Relaxed point defects in Zr3C2 (R-3m)

Each is one defect in a periodic cell, named by the atoms that it adds and removes. Nearby atoms may have rearranged, and its site needn't be the most stable one. Unless it was free, the lattice is the bulk crystal's, which may come from another functional.

Mg in place of one Zr atom (C24MgZr35, net moment 0.2 μB), relaxed in r2SCAN:
60
Lattice="5.0058 -8.6703 0 -3.3372 15.4139 8.152 -16.6861 25.0476 16.304" pbc="T T T"
Zr 3.341 -5.782 0.004
Zr 1.669 -2.886 0.004
Zr -1.639 2.895 5.561
Zr 1.644 2.891 5.565
Zr -3.318 5.803 5.561
Zr 0.012 5.787 5.557
Zr -1.68 8.649 5.565
Mg -5.001 8.673 5.567
C -1.658 4.823 6.738
C 1.673 4.823 6.742
C 0.008 7.708 6.742
C -1.688 10.586 6.737
C -3.287 7.683 6.765
C -5.001 10.653 6.765
Zr -5.002 6.763 8.132
Zr -6.656 9.627 8.132
Zr -3.347 9.628 8.14
Zr -1.657 6.74 8.169
Zr -8.339 12.526 8.154
Zr -5.003 12.536 8.169
C -4.998 8.675 9.543
C -1.665 8.672 9.571
C -6.673 11.561 9.562
C -3.334 11.563 9.571
C -8.342 14.451 9.562
C -5.005 14.451 9.571
Zr -5.008 10.601 10.754
Zr -1.658 10.603 10.753
Zr -6.679 13.485 10.764
Zr -3.327 13.488 10.755
Zr -8.341 16.373 10.754
Zr -5 16.386 10.755
Zr -10.005 15.416 13.702
Zr -6.658 15.392 13.71
Zr -11.675 18.309 13.702
Zr -8.329 18.312 13.708
Zr -13.361 21.187 13.707
Zr -10.022 21.219 13.71
C -10 17.347 14.888
C -6.653 17.335 14.882
C -11.686 20.231 14.888
C -8.337 20.252 14.882
C -13.351 23.116 14.888
C -10.052 23.098 14.912
Zr -10.009 19.274 16.303
Zr -11.683 22.156 16.312
Zr -13.342 25.046 16.303
Zr -16.678 25.052 16.309
C -13.345 21.196 17.709
C -10.007 21.199 17.708
C -15.01 24.086 17.718
C -11.673 24.086 17.708
C -16.681 26.98 17.718
C -13.346 26.976 17.709
Zr -13.34 23.121 18.906
Zr -10.003 23.126 18.9
Zr -15.01 26.015 18.895
Zr -11.676 26.004 18.898
Zr -16.682 28.909 18.906
Zr -13.353 28.908 18.898

Mg in place of one C atom (C23MgZr36, net moment 3.7 μB), relaxed in r2SCAN:
60
Lattice="5.0058 -8.6703 0 -3.3372 15.4139 8.152 -16.6861 25.0476 16.304" pbc="T T T"
Zr -1.673 2.893 5.526
Zr 1.662 2.909 5.51
Zr -3.337 5.775 5.526
Zr -0.025 5.766 5.538
Zr -1.655 8.655 5.51
Zr -4.988 8.681 5.577
C -1.681 4.81 6.726
C 1.678 4.82 6.713
C -3.332 7.711 6.749
C 0.007 7.713 6.713
C -5 10.6 6.749
C -1.673 10.595 6.711
Zr -1.66 6.745 8.136
Zr -3.257 9.68 8.104
Zr -5 12.53 8.136
Zr -8.328 12.532 8.157
C -1.616 8.664 9.541
C -6.678 11.58 9.547
C -3.316 11.609 9.541
C -8.327 14.438 9.547
C -4.976 14.468 9.524
Mg -5.017 8.664 10.21
Zr -1.708 10.574 10.729
Zr -6.635 13.51 10.746
Zr -3.309 13.535 10.726
Zr -4.95 16.378 10.726
Zr -4.991 11.042 10.972
Zr -7.95 16.167 10.972
Zr -10.004 15.403 13.655
Zr -6.652 15.4 13.696
Zr -11.686 18.316 13.655
Zr -8.317 18.319 13.676
Zr -13.342 21.198 13.662
Zr -10.012 21.22 13.696
C -10.008 17.343 14.824
C -6.664 17.34 14.896
C -11.678 20.229 14.872
C -8.338 20.24 14.896
C -13.35 23.124 14.872
C -9.991 23.133 14.917
Zr -11.675 16.38 16.263
Zr -13.343 19.27 16.276
Zr -10.01 19.269 16.285
Zr -8.339 22.076 16.269
Zr -15.012 22.161 16.276
Zr -11.69 22.152 16.292
Zr -13.347 25.048 16.285
Zr -10.08 25.092 16.269
C -13.373 21.18 17.689
C -10.045 21.155 17.698
C -15.017 24.113 17.673
C -11.731 24.075 17.698
C -16.661 26.96 17.673
C -13.339 26.98 17.702
Zr -13.394 23.101 18.887
Zr -14.992 26.026 18.873
Zr -11.65 25.992 18.889
Zr -16.726 28.871 18.887
Zr -13.35 28.937 18.889
Zr -15.423 31.557 19.118
